Relaxed structures from a DFT study of interstitial H in a stack of monoclinic HfO2(001) between TaN(001) electrodes

They can include metastable forms and reference structures, such as a clean host or a free molecule. Learned potentials proposed many of the starting structures, and made any amorphous part.

A periodic cell (HHf60N65O120Ta65), relaxed in r2SCAN:
311
Lattice="11.465 0 0 0.1213 11.555 0 -0.4724 -0.1275 27.6599" pbc="T T T"
N 3.856 3.566 0.007
Ta 5.312 8.236 0.003
N 7.377 9.005 0.017
Ta 2.69 10.205 0.043
Ta 6.746 11.203 0.005
Ta 11.339 0.108 0.085
Ta 8.794 2.341 0.053
Ta 1.756 3.233 0.098
Ta 5.956 3.802 0.109
Ta 10.252 4.686 0.139
Ta 7.629 6.777 0.053
Ta 0.951 7.458 0.14
Ta 9.685 9.313 0.117
N 9.246 11.523 0.106
N 8.101 4.435 0.175
N 0.952 5.233 0.155
Ta 3.143 5.772 0.223
N 3.095 7.965 0.238
Ta 6.188 1.681 1.978
Ta 5.804 6.424 2.031
Ta 9.956 7.346 2.044
Ta 0.288 9.76 2.046
Ta 4.607 10.738 2.039
Ta 2.142 0.699 2.141
Ta 10.689 2.676 2.066
N 6.908 11.109 2.144
Ta 9.236 0.073 2.22
N 11.387 0.51 2.175
N 8.39 2.05 2.187
N 1.462 3.034 2.202
Ta 3.604 3.729 2.196
N 5.993 3.996 2.224
N 10.35 4.982 2.228
N 3.883 5.84 2.248
N 7.962 6.622 2.172
N 5.141 8.543 2.17
Ta 7.382 8.838 2.216
N 2.475 9.989 2.196
N 4.097 1.463 2.301
Ta 8.217 4.209 2.344
Ta 1.147 5.298 2.305
N 0.594 7.564 2.313
Ta 2.759 7.696 2.275
N 9.507 9.51 2.316
N 4.647 10.511 4.231
N 1.941 0.998 4.316
N 6.346 1.816 4.287
N 10.923 2.603 4.321
N 3.927 3.543 4.33
Ta 10.122 4.544 4.307
N 8.066 5.014 4.291
Ta 7.78 7.023 4.304
N 9.986 7.331 4.315
N 7.46 9.254 4.28
N 0.442 9.763 4.267
Ta 2.55 10.372 4.339
N 8.769 0.046 4.406
Ta 11.123 0.439 4.371
Ta 8.551 2.187 4.399
Ta 1.713 3.29 4.361
Ta 6.203 3.943 4.35
N 0.648 5.174 4.351
Ta 3.364 5.8 4.377
N 5.603 6.241 4.351
N 3.002 8.049 4.399
Ta 5.353 8.412 4.358
Ta 9.74 9.612 4.425
Ta 6.683 11.227 4.449
Ta 4.221 1.208 4.504
Ta 0.761 7.337 4.478
Ta 8.171 4.32 6.286
N 10.353 4.671 6.427
Ta 1.036 5.21 6.445
N 8.007 6.675 6.441
Ta 7.267 8.791 6.359
N 0.179 0.684 6.476
Ta 2.296 0.825 6.504
Ta 10.557 2.487 6.534
N 1.469 3.05 6.486
Ta 3.591 3.877 6.478
N 5.984 4.055 6.515
N 3.791 6.013 6.534
Ta 10.128 6.917 6.514
Ta 2.691 7.816 6.51
N 0.561 8.006 6.502
N 4.995 8.478 6.497
N 9.481 9.297 6.528
Ta 0.144 10.065 6.457
N 2.464 10.133 6.467
Ta 4.724 10.641 6.491
N 7.022 10.997 6.538
Ta 8.988 0.023 6.613
Ta 6.28 1.614 6.584
N 4.179 1.886 6.587
N 8.35 2.223 6.641
Ta 5.811 6.354 6.63
Ta 11.158 0.516 8.543
N 8.145 4.457 8.502
Ta 10.184 4.979 8.529
Ta 3.018 5.848 8.533
Ta 0.599 7.236 8.51
Ta 4.317 0.922 8.577
Ta 1.908 3.199 8.578
N 3.866 3.826 8.616
Ta 6.036 4.225 8.629
Ta 7.714 6.627 8.637
Ta 5.422 8.368 8.57
N 7.395 8.862 8.574
Ta 9.6 9.484 8.606
N 0.144 9.796 8.626
Ta 2.132 10.375 8.562
N 4.735 10.377 8.603
Ta 6.909 11.103 8.64
N 2.067 1.016 8.67
Ta 8.475 1.94 8.732
N 9.894 7.165 8.668
N 2.644 8.121 8.733
N 10.512 2.733 8.768
N 0.94 5.085 8.765
N 6.3 1.787 8.875
N 5.449 6.231 8.924
N 9.104 11.507 8.969
O 0.007 1.252 10.644
O 10.064 5.037 10.584
O 5.121 8.245 10.616
O 1.749 10.183 10.639
O 4.183 0.072 10.689
O 2.345 3.08 10.67
O 6.34 4.21 10.743
O 3.15 6.157 10.701
O 0.435 7.396 10.654
O 9.488 8.926 10.655
O 6.863 10.712 10.664
Hf 2.283 8.141 10.802
O 7.7 6.709 10.867
Hf 10.489 3.081 10.978
Hf 5.755 6.212 11.113
Hf 9.936 6.948 11.421
Hf 3.391 1.615 11.544
Hf 5.093 10.012 11.603
Hf 7.165 2.586 11.676
Hf 8.425 10.118 11.794
Hf 2.49 4.683 11.934
Hf 0.54 11.322 11.867
O 5.203 2.165 12.18
O 0.514 4.332 12.247
O 9.981 11.248 12.209
O 3.353 9.021 12.316
O 9.162 2.793 12.607
O 2.173 0.47 12.749
O 4.458 5.006 12.718
O 6.727 9.64 12.925
O 7.543 0.634 12.996
O 9.71 5.528 13.116
O 5.659 7.172 13.057
O 2.961 2.95 13.208
O 9.03 8.42 13.179
O 0.831 9.719 13.184
O -0.062 1.23 13.525
O 6.896 3.646 13.455
O 2.187 6.026 13.496
O 4.616 10.892 13.458
Hf 9.409 0.942 13.93
Hf 0.138 5.556 13.911
Hf 4.902 3.287 13.995
Hf 2.728 10.093 13.986
Hf 7.205 7.888 14.095
Hf 8.627 4.282 14.321
Hf 4.052 6.509 14.3
Hf 10.887 8.757 14.286
Hf 1.607 1.904 14.44
Hf 6.366 11.273 14.406
O 9.917 10.644 14.742
O 7.708 6.069 14.794
O 3.27 8.354 14.833
O 5.434 1.533 14.882
O 0.784 3.718 14.864
O 9.485 2.555 15.333
O 4.965 4.894 15.349
O 0.35 7.192 15.344
O 2.611 0.258 15.381
O 7.235 9.527 15.397
O 7.924 0.517 15.657
O 3.418 2.812 15.743
O 10.276 5.087 15.654
O 5.748 7.441 15.694
O 1.262 9.716 15.672
O 9.736 8.467 16.092
O 7.516 3.917 16.189
O 2.972 6.191 16.156
O 5.278 10.862 16.198
O 0.579 1.545 16.257
Hf 8.861 10.328 16.51
Hf 11.194 3.417 16.61
Hf 6.612 5.721 16.615
Hf 2.066 8.006 16.567
Hf 4.313 1.153 16.651
Hf 8.011 2.149 17.028
Hf 3.449 4.445 17.049
Hf 10.334 6.728 16.989
Hf 5.765 9.063 17.04
Hf 1.375 11.334 16.993
O 8.34 6.392 17.427
O 3.784 8.707 17.448
O 10.754 10.883 17.374
O 6.048 1.741 17.525
O 1.463 4.051 17.486
O 7.66 9.328 17.945
O 3.036 0.087 17.998
O 9.921 2.353 18.017
O 5.35 4.702 18.014
O 0.77 6.997 17.953
H 10.8 10.224 18.113
O 8.382 0.222 18.238
O 1.512 9.467 18.237
O 10.639 4.832 18.27
O 6.088 7.16 18.33
O 3.785 2.556 18.378
O 9.985 7.709 18.828
O 0.762 0.796 18.906
O 7.67 3.173 18.883
O 3.085 5.489 18.859
O 5.422 10.135 18.86
Hf 7.981 7.432 19.239
Hf 3.417 9.76 19.218
Hf 10.22 0.613 19.295
Hf 5.66 2.851 19.33
Hf 1.07 5.152 19.263
Hf 0.285 8.39 19.619
Hf 7.158 10.841 19.598
Hf 2.471 1.597 19.727
Hf 9.404 3.864 19.685
Hf 4.818 6.12 19.705
O 10.62 10.15 19.764
O 8.477 5.639 20.095
O 3.978 7.97 20.079
O 6.234 1.123 20.216
O 1.586 3.423 20.196
O 1.208 6.78 20.544
O 8.017 9.146 20.477
O 3.513 11.441 20.589
O 10.3 2.171 20.672
O 5.73 4.468 20.667
O 1.958 9.351 20.762
O 8.742 0.135 20.857
O 10.999 4.741 20.901
O 6.542 7.007 21.007
O 4.211 2.45 21.071
O 1.513 1.326 21.547
O 3.66 5.764 21.509
O 10.702 8.123 21.492
O 6.129 10.556 21.472
O 8.281 3.454 21.618
Hf 9.722 9.868 21.734
Hf 2.773 7.615 21.801
Hf 7.396 5.26 21.915
Hf 5.128 0.818 22.041
Hf 0.459 3.085 21.961
O 0.037 10.877 22.098
Hf 2.134 10.983 22.128
Hf 6.461 8.75 22.164
Hf 8.716 1.593 22.297
Hf 4.219 4.123 22.522
Hf 10.845 6.287 22.459
O 4.532 8.186 22.75
O 8.905 6.017 22.956
O 8.332 8.923 22.966
O 6.841 1.369 23.088
O 2.264 3.425 23.064
O 1.511 6.708 23.218
O 4.012 11.177 23.181
O 5.93 5.039 23.294
O 2.294 9.128 23.256
O 10.46 2.025 23.351
O 0.012 4.527 23.385
O 9.179 11.305 23.421
O 4.541 2.217 23.74
O 1.587 0.435 24.037
Hf -0.382 -0.046 24.07
O 6.173 9.455 24.084
O 10.813 7.097 24.319
O 3.596 5.076 24.374
Hf 4.108 9.398 24.424
O -0.308 9.631 24.428
Hf 1.605 5.028 24.594
Hf 2.734 1.871 24.746
Hf 1.061 8.285 24.73
Hf 7.977 10.117 24.654
Hf 6.128 1.841 25.245
Hf 5.323 5.797 25.354
O 1.235 3.125 25.524
Hf 9.233 6.697 25.483
O 8.225 2.235 25.556
Hf 10.202 2.732 25.556
O 7.234 6.419 25.565
O 4.578 7.778 25.55
O 6.774 11.395 25.617
O 5.736 3.794 25.719
O 9.861 4.739 25.672
O 8.924 8.816 25.719
O 2.42 9.55 25.67
O 10.644 0.649 25.809
O 1.474 6.573 25.914
N 0.007 9.414 27.418
N 6.099 1.648 27.466
N 5.022 5.864 27.512
N 4.324 10.423 27.47
N 1.555 0.767 27.622
Ta 3.808 1.184 27.592
N 10.558 2.489 27.601
N 9.488 6.853 27.563

A periodic cell (HHf60N65O120Ta65, net moment 1 μB), relaxed in r2SCAN:
311
Lattice="11.465 0 0 0.1213 11.555 0 -0.4724 -0.1275 27.6599" pbc="T T T"
N 3.847 3.566 0.01
Ta 5.302 8.227 0.002
N 7.369 8.988 0.036
Ta 2.696 10.205 0.033
Ta 6.741 11.221 0.004
Ta 11.319 0.108 0.076
Ta 8.786 2.338 0.059
Ta 1.741 3.237 0.095
Ta 5.957 3.811 0.105
Ta 10.252 4.711 0.145
Ta 7.626 6.771 0.051
Ta 0.934 7.461 0.14
Ta 9.695 9.322 0.107
N 9.225 11.526 0.098
N 8.106 4.439 0.172
N 0.955 5.241 0.156
Ta 3.143 5.764 0.239
N 3.074 7.958 0.245
Ta 6.186 1.677 1.98
Ta 5.807 6.418 2.036
Ta 9.983 7.345 2.037
Ta 4.598 10.736 2.041
Ta 2.139 0.702 2.135
Ta 10.687 2.692 2.058
Ta 0.286 9.769 2.053
N 6.9 11.108 2.149
Ta 9.237 0.039 2.212
N 11.374 0.526 2.17
N 8.402 2.039 2.192
N 1.46 3.039 2.202
Ta 3.601 3.728 2.203
N 6 3.991 2.222
N 10.356 5.002 2.231
N 7.973 6.649 2.168
N 5.116 8.54 2.174
Ta 7.343 8.837 2.228
N 2.469 9.997 2.194
N 4.095 1.463 2.3
Ta 8.225 4.209 2.342
Ta 1.147 5.303 2.311
N 3.886 5.835 2.256
N 0.615 7.579 2.317
Ta 2.771 7.691 2.286
N 9.483 9.486 2.3
N 4.652 10.515 4.235
N 1.945 0.996 4.311
N 6.349 1.821 4.28
N 10.918 2.598 4.316
N 3.932 3.543 4.336
Ta 10.13 4.543 4.308
N 8.071 5.01 4.287
Ta 7.783 7.019 4.303
N 9.996 7.323 4.325
N 7.463 9.251 4.287
N 0.446 9.757 4.264
Ta 2.548 10.37 4.349
N 8.777 0.04 4.396
Ta 11.13 0.439 4.378
Ta 8.554 2.185 4.394
Ta 1.718 3.292 4.363
Ta 6.208 3.943 4.351
N 0.654 5.177 4.359
Ta 3.368 5.799 4.387
N 5.605 6.239 4.351
N 3.011 8.051 4.411
Ta 5.351 8.413 4.356
Ta 9.744 9.59 4.42
Ta 4.225 1.215 4.504
Ta 0.77 7.341 4.49
Ta 6.689 11.234 4.453
Ta 8.18 4.316 6.282
N 10.361 4.665 6.428
N 8.019 6.671 6.437
Ta 7.28 8.79 6.357
Ta 0.138 10.067 6.446
N 0.209 0.673 6.477
Ta 2.314 0.827 6.502
Ta 10.575 2.473 6.535
N 1.475 3.053 6.49
Ta 3.6 3.88 6.487
N 5.993 4.06 6.524
Ta 1.045 5.212 6.453
N 3.8 6.016 6.543
Ta 10.132 6.924 6.543
Ta 2.702 7.82 6.523
N 0.573 8.006 6.521
N 5.006 8.483 6.504
N 9.488 9.288 6.521
N 2.468 10.134 6.473
Ta 4.737 10.642 6.496
N 7.021 10.994 6.539
Ta 8.984 0.028 6.598
Ta 6.29 1.619 6.578
N 4.193 1.89 6.594
N 8.363 2.222 6.641
Ta 5.82 6.361 6.621
Ta 11.18 0.53 8.543
N 8.156 4.449 8.496
Ta 10.194 4.959 8.525
Ta 3.038 5.856 8.546
Ta 0.616 7.232 8.533
Ta 4.33 0.922 8.586
Ta 1.929 3.207 8.588
N 3.886 3.838 8.624
Ta 7.728 6.622 8.614
Ta 5.438 8.364 8.585
N 7.406 8.863 8.563
Ta 9.621 9.543 8.589
N 0.173 9.823 8.612
Ta 2.172 10.378 8.567
N 4.731 10.372 8.608
Ta 6.901 11.099 8.642
N 2.082 1.021 8.669
Ta 8.491 1.955 8.736
Ta 6.045 4.24 8.65
N 10.532 2.731 8.769
N 0.955 5.087 8.777
N 9.909 7.133 8.752
N 2.649 8.131 8.752
N 6.313 1.781 8.859
N 5.479 6.242 8.932
N 8.981 -0.021 8.962
O 0.013 1.232 10.64
O 10.059 5.002 10.583
O 5.207 8.247 10.642
O 9.497 8.995 10.584
O 1.78 10.207 10.628
O 4.228 0.06 10.719
O 2.389 3.074 10.676
O 6.373 4.23 10.746
O 3.184 6.182 10.7
O 0.442 7.409 10.712
O 6.882 10.725 10.665
O 7.752 6.697 10.824
Hf 2.293 8.171 10.83
Hf 10.541 3.076 11.01
Hf 5.785 6.235 11.196
Hf 9.852 6.958 11.259
Hf 3.451 1.621 11.562
Hf 7.219 2.603 11.725
Hf 5.155 10.01 11.669
Hf 8.459 10.163 11.781
Hf 2.543 4.698 11.934
Hf 0.583 11.34 11.905
O 5.257 2.184 12.194
O 0.56 4.323 12.235
O 3.401 9.031 12.312
O 10.032 11.243 12.257
O 9.232 2.825 12.631
O 4.513 5.064 12.707
O 2.219 0.49 12.756
O 7.6 0.68 13.011
O 9.111 8.387 12.982
O 6.837 9.671 12.98
O 9.828 5.652 13.129
O 5.815 7.192 13.099
O 0.875 9.669 13.127
O 3.019 2.985 13.208
O 6.951 3.672 13.461
O 2.218 6.06 13.472
O 4.67 10.883 13.495
O -0.012 1.204 13.576
Hf 9.446 0.936 13.996
Hf 4.953 3.301 14.023
Hf 0.232 5.501 13.957
Hf 2.752 10.117 14.013
Hf 7.427 7.949 14.231
Hf 10.854 8.777 14.226
Hf 8.685 4.33 14.347
Hf 4.156 6.571 14.311
Hf 1.665 1.933 14.47
Hf 6.421 11.291 14.475
O 0.795 3.762 14.845
O 7.686 6.022 14.791
O 3.303 8.383 14.828
O 9.976 10.565 14.757
O 5.483 1.566 14.906
O 9.534 2.582 15.328
O 4.983 4.916 15.344
O 0.321 7.272 15.253
O 2.62 0.277 15.376
O 7.217 9.601 15.463
O 9.268 8.163 15.601
O 1.27 9.759 15.638
O 8.04 0.483 15.668
O 3.437 2.839 15.73
O 10.313 5.14 15.666
O 5.793 7.449 15.716
O 2.985 6.225 16.127
O 7.549 3.902 16.187
O 5.266 10.892 16.22
O 0.7 1.667 16.289
Hf 11.173 3.459 16.645
Hf 6.62 5.701 16.629
Hf 2.057 8.045 16.558
Hf 9.064 10.218 16.614
Hf 4.287 1.16 16.672
Hf 8.016 2.112 17.032
Hf 3.437 4.481 17.045
Hf 10.256 6.886 16.968
Hf 1.273 11.361 17.014
Hf 5.797 9.08 17.052
H 10.652 8.873 17.236
O 10.709 11.246 17.297
O 3.792 8.721 17.432
O 6.034 1.752 17.525
O 1.463 4.105 17.465
O 8.317 6.387 17.452
O 0.764 6.989 17.89
O 3.015 0.113 18.011
O 9.895 2.384 18.011
O 5.343 4.699 18.017
O 7.724 9.257 17.967
O 1.531 9.491 18.205
O 8.309 0.208 18.252
O 10.629 4.819 18.276
O 6.061 7.156 18.347
O 3.771 2.576 18.376
O 3.074 5.516 18.846
O 0.769 0.795 18.95
O 7.651 3.153 18.893
O 5.436 10.135 18.856
O 9.953 7.495 18.979
Hf 10.221 0.524 19.206
Hf 1.036 5.199 19.236
Hf 3.407 9.788 19.191
Hf 5.653 2.852 19.325
Hf 7.942 7.399 19.284
Hf 0.206 8.444 19.499
Hf 7.158 10.837 19.616
Hf 2.468 1.616 19.723
Hf 9.397 3.837 19.669
Hf 4.795 6.131 19.704
O 10.538 10.122 19.774
O 8.398 5.574 20.111
O 3.966 7.99 20.077
O 6.206 1.118 20.226
O 1.56 3.447 20.181
O 1.18 6.84 20.483
O 7.977 9.122 20.512
O 3.399 -0.093 20.599
O 10.284 2.163 20.667
O 5.688 4.467 20.687
O 1.934 9.394 20.723
O 8.713 0.119 20.858
O 10.972 4.765 20.894
O 6.515 6.995 21.029
O 4.186 2.457 21.077
O 3.611 5.777 21.505
O 10.707 8.139 21.511
O 6.101 10.552 21.492
O 1.505 1.342 21.555
O 8.252 3.433 21.65
Hf 2.716 7.64 21.744
Hf 9.704 9.858 21.731
Hf 0.421 3.084 21.916
Hf 7.38 5.236 21.921
Hf 5.104 0.815 22.032
O 0.018 10.878 22.112
Hf 2.112 10.993 22.104
Hf 6.437 8.743 22.165
Hf 8.71 1.575 22.273
Hf 10.816 6.299 22.421
Hf 4.191 4.137 22.492
O 4.495 8.182 22.746
O 8.88 6.02 22.977
O 8.305 8.911 22.987
O 6.824 1.358 23.102
O 2.243 3.426 23.074
O 1.478 6.703 23.187
O 2.254 9.132 23.23
O 3.982 11.182 23.197
O 5.893 5.046 23.304
O 10.437 2.019 23.365
O -0.022 4.518 23.369
O 9.163 11.297 23.435
O 4.527 2.227 23.734
O 1.566 0.446 24.043
Hf -0.399 -0.05 24.07
O 6.143 9.458 24.091
O 10.796 7.103 24.307
O 3.564 5.08 24.383
Hf 4.086 9.386 24.39
O 11.145 9.64 24.488
Hf 1.566 5.04 24.555
Hf 7.951 10.117 24.647
Hf 2.707 1.895 24.704
Hf 1.045 8.283 24.702
Hf 6.12 1.847 25.208
Hf 5.297 5.794 25.324
Hf 9.208 6.702 25.44
Hf 10.193 2.744 25.515
O 1.218 3.143 25.53
O 8.219 2.253 25.567
O 7.211 6.419 25.566
O 4.578 7.78 25.565
O 6.756 11.409 25.619
O 5.728 3.795 25.724
O 9.845 4.746 25.681
O 8.899 8.817 25.725
O 2.414 9.53 25.666
O 10.642 0.675 25.814
O 1.441 6.578 25.901
N 0.016 9.423 27.43
N 6.085 1.66 27.463
N 5.015 5.867 27.507
N 9.49 6.865 27.54
N 4.322 10.437 27.471
N 1.547 0.772 27.624
Ta 3.798 1.195 27.602
N 10.535 2.528 27.577

A periodic cell (HHf60N65O120Ta65, net moment 1 μB), relaxed in r2SCAN:
311
Lattice="11.465 0 0 0.1213 11.555 0 -0.4724 -0.1275 27.6599" pbc="T T T"
N 3.846 3.566 0.011
Ta 7.631 6.767 0.049
Ta 5.307 8.226 0
N 7.369 8.988 0.03
Ta 2.698 10.2 0.033
Ta 6.74 11.221 0.002
Ta 11.322 0.106 0.077
Ta 8.787 2.338 0.06
Ta 1.742 3.231 0.095
Ta 5.954 3.809 0.104
Ta 10.254 4.709 0.144
Ta 0.935 7.462 0.14
Ta 9.686 9.31 0.108
N 9.23 11.523 0.102
N 8.106 4.437 0.173
N 0.958 5.237 0.159
Ta 3.143 5.765 0.242
N 3.078 7.959 0.245
Ta 6.186 1.676 1.981
Ta 5.809 6.419 2.036
Ta 9.977 7.343 2.035
Ta 4.6 10.735 2.042
Ta 2.141 0.701 2.135
Ta 10.689 2.69 2.06
Ta 0.286 9.768 2.052
N 6.903 11.107 2.147
Ta 9.239 0.047 2.215
N 11.379 0.523 2.168
N 8.398 2.041 2.192
N 1.461 3.039 2.203
Ta 3.601 3.73 2.204
N 6 3.991 2.222
N 10.357 4.999 2.231
N 7.973 6.64 2.169
N 5.125 8.541 2.173
Ta 7.356 8.836 2.224
N 2.471 9.995 2.195
N 4.095 1.465 2.301
Ta 8.224 4.209 2.342
Ta 1.148 5.303 2.313
N 3.889 5.838 2.258
N 0.611 7.577 2.317
Ta 2.769 7.692 2.286
N 9.491 9.492 2.306
N 4.652 10.514 4.236
N 1.947 0.996 4.311
N 6.35 1.821 4.282
N 10.924 2.6 4.316
N 3.933 3.545 4.338
Ta 10.13 4.542 4.307
N 8.072 5.011 4.289
Ta 7.787 7.02 4.304
N 9.996 7.327 4.326
N 7.462 9.252 4.285
N 0.448 9.759 4.267
Ta 2.55 10.37 4.348
N 8.775 0.04 4.399
Ta 11.131 0.44 4.376
Ta 8.555 2.184 4.395
Ta 1.718 3.295 4.363
Ta 6.208 3.945 4.351
N 0.653 5.179 4.36
Ta 3.369 5.801 4.387
N 5.607 6.24 4.353
N 3.011 8.051 4.41
Ta 5.354 8.412 4.357
Ta 9.744 9.595 4.424
Ta 4.226 1.214 4.504
Ta 0.768 7.342 4.49
Ta 6.688 11.233 4.45
Ta 8.18 4.316 6.283
N 10.36 4.668 6.427
N 8.018 6.674 6.439
Ta 7.278 8.792 6.359
N 0.206 0.677 6.476
Ta 2.313 0.827 6.502
Ta 10.573 2.477 6.534
N 1.475 3.055 6.49
Ta 3.6 3.881 6.488
N 5.992 4.061 6.524
Ta 1.044 5.215 6.454
N 3.8 6.018 6.544
Ta 10.133 6.926 6.543
Ta 2.7 7.821 6.523
N 0.572 8.009 6.521
N 5.006 8.482 6.504
N 9.488 9.291 6.527
Ta 0.14 10.069 6.451
N 2.469 10.135 6.472
Ta 4.737 10.643 6.496
N 7.024 10.998 6.538
Ta 8.986 0.028 6.602
Ta 6.289 1.62 6.58
N 4.19 1.891 6.593
N 8.362 2.222 6.642
Ta 5.819 6.362 6.624
Ta 11.18 0.531 8.543
N 8.156 4.451 8.498
Ta 10.196 4.964 8.525
Ta 3.036 5.858 8.546
Ta 0.613 7.236 8.533
Ta 4.331 0.925 8.584
Ta 1.928 3.208 8.588
N 3.885 3.838 8.625
Ta 6.045 4.24 8.648
Ta 7.727 6.624 8.617
Ta 5.437 8.368 8.585
N 7.406 8.864 8.565
Ta 9.617 9.537 8.597
N 0.168 9.819 8.619
Ta 2.167 10.381 8.566
N 4.734 10.376 8.61
Ta 6.906 11.103 8.642
N 2.084 1.024 8.668
Ta 8.49 1.955 8.737
N 9.907 7.142 8.747
N 10.528 2.734 8.768
N 0.954 5.088 8.779
N 2.648 8.133 8.752
N 6.312 1.786 8.86
N 5.477 6.243 8.936
N 8.985 -0.022 8.966
O 0.023 1.245 10.633
O 10.059 5.009 10.583
O 5.202 8.249 10.641
O 9.49 8.986 10.602
O 1.783 10.21 10.629
O 4.228 0.075 10.713
O 2.391 3.08 10.678
O 6.371 4.235 10.747
O 3.181 6.185 10.702
O 0.438 7.409 10.716
O 6.886 10.729 10.665
O 7.751 6.701 10.835
Hf 2.289 8.172 10.829
Hf 10.545 3.083 11.011
Hf 5.78 6.234 11.187
Hf 9.855 6.954 11.279
Hf 3.45 1.629 11.567
Hf 7.218 2.615 11.726
Hf 5.147 10.017 11.653
Hf 8.46 10.168 11.79
Hf 2.538 4.702 11.937
Hf 0.58 11.35 11.896
O 5.257 2.194 12.195
O 0.558 4.331 12.238
O 10.025 11.269 12.234
O 3.399 9.029 12.313
O 9.228 2.84 12.627
O 4.512 5.073 12.71
O 2.215 0.497 12.755
O 7.593 0.69 13.011
O 9.113 8.409 13.043
O 6.819 9.679 12.965
O 9.829 5.657 13.129
O 5.806 7.203 13.101
O 0.869 9.686 13.125
O 3.018 2.991 13.212
O -0.017 1.234 13.549
O 6.952 3.69 13.465
O 2.217 6.061 13.48
O 4.657 10.892 13.482
Hf 9.446 0.961 13.977
Hf 4.952 3.311 14.025
Hf 0.232 5.511 13.97
Hf 2.744 10.116 14.008
Hf 7.382 7.953 14.206
Hf 4.14 6.57 14.321
Hf 10.872 8.813 14.279
Hf 8.688 4.344 14.352
Hf 1.66 1.933 14.468
Hf 6.403 11.298 14.459
O 9.975 10.621 14.746
O 0.801 3.763 14.85
O 7.722 6.062 14.803
O 3.287 8.385 14.834
O 5.476 1.57 14.901
O 9.521 2.589 15.326
O 4.99 4.921 15.346
O 0.337 7.263 15.273
O 2.61 0.268 15.375
O 7.211 9.6 15.443
O 1.234 9.749 15.631
O 8.013 0.494 15.672
O 3.434 2.836 15.733
O 10.321 5.141 15.67
O 5.787 7.455 15.711
O 9.381 8.291 15.747
O 2.992 6.221 16.135
O 7.551 3.924 16.187
O 5.266 10.895 16.212
O 0.673 1.648 16.273
Hf 11.178 3.457 16.647
Hf 6.624 5.721 16.637
Hf 2.045 8.037 16.569
Hf 9.004 10.304 16.593
Hf 4.284 1.162 16.673
Hf 8.007 2.136 17.036
Hf 10.298 6.882 17.016
Hf 1.272 11.353 17.012
Hf 3.439 4.475 17.055
Hf 5.792 9.085 17.052
O 10.705 11.182 17.304
O 8.323 6.408 17.446
O 3.799 8.714 17.428
H 10.917 8.727 17.433
O 6.031 1.76 17.52
O 1.47 4.076 17.476
O 0.831 6.907 17.913
O 3.013 0.117 18.007
O 9.896 2.374 18.005
O 5.353 4.701 18.019
O 7.718 9.288 17.968
O 8.306 0.227 18.249
O 1.567 9.493 18.2
O 10.631 4.807 18.279
O 6.062 7.158 18.344
O 3.775 2.573 18.379
O 0.762 0.792 18.938
O 7.651 3.149 18.891
O 3.086 5.485 18.864
O 5.435 10.142 18.851
O 9.954 7.437 19.023
Hf 10.217 0.517 19.206
Hf 1.042 5.191 19.249
Hf 3.414 9.782 19.194
Hf 5.651 2.849 19.33
Hf 7.943 7.391 19.286
Hf 0.196 8.448 19.454
Hf 7.16 10.83 19.615
Hf 2.466 1.609 19.722
Hf 9.399 3.83 19.672
Hf 4.801 6.124 19.71
O 10.531 10.116 19.772
O 8.376 5.555 20.102
O 3.967 7.982 20.075
O 6.207 1.115 20.224
O 1.566 3.433 20.194
O 1.166 6.831 20.497
O 7.976 9.115 20.51
O 3.521 11.458 20.597
O 10.284 2.152 20.666
O 5.686 4.459 20.694
O 1.933 9.391 20.716
O 8.712 0.113 20.854
O 10.967 4.752 20.895
O 6.515 6.988 21.03
O 4.185 2.451 21.078
O 3.611 5.775 21.509
O 10.706 8.14 21.513
O 6.099 10.546 21.485
O 1.501 1.33 21.552
O 8.253 3.425 21.652
Hf 2.707 7.636 21.737
Hf 9.706 9.847 21.73
Hf 0.421 3.074 21.919
Hf 7.385 5.23 21.924
Hf 5.103 0.809 22.03
O 0.016 10.874 22.112
Hf 2.11 10.984 22.1
Hf 6.436 8.738 22.164
Hf 8.71 1.566 22.273
Hf 10.833 6.302 22.407
Hf 4.193 4.133 22.491
O 4.493 8.179 22.742
O 8.891 6.017 22.965
O 8.302 8.907 22.987
O 6.824 1.351 23.102
O 2.246 3.413 23.078
O 1.484 6.698 23.191
O 2.251 9.127 23.228
O 3.981 11.177 23.194
O 5.894 5.043 23.306
O 10.437 2.014 23.366
O -0.014 4.514 23.366
O 9.163 11.292 23.436
O 4.53 2.221 23.735
O 1.566 0.442 24.041
Hf -0.399 -0.056 24.07
O 6.14 9.458 24.089
O 10.8 7.099 24.301
O 3.565 5.073 24.385
Hf 4.086 9.38 24.384
O 11.146 9.637 24.493
Hf 1.566 5.036 24.556
Hf 7.951 10.112 24.645
Hf 2.706 1.892 24.701
Hf 1.046 8.278 24.702
Hf 6.121 1.844 25.207
Hf 5.299 5.791 25.321
Hf 9.212 6.698 25.432
Hf 10.195 2.739 25.514
O 1.219 3.139 25.532
O 8.22 2.252 25.568
O 7.214 6.412 25.564
O 4.58 7.777 25.565
O 6.759 11.407 25.621
O 5.728 3.793 25.724
O 9.85 4.742 25.681
O 8.899 8.811 25.722
O 2.416 9.526 25.666
O 10.642 0.672 25.814
O 1.441 6.574 25.902
N 0.011 9.422 27.43
N 6.087 1.659 27.464
N 5.017 5.866 27.507
N 9.491 6.86 27.536
N 4.323 10.436 27.473
N 1.548 0.772 27.623
Ta 3.799 1.195 27.603
N 10.537 2.525 27.577
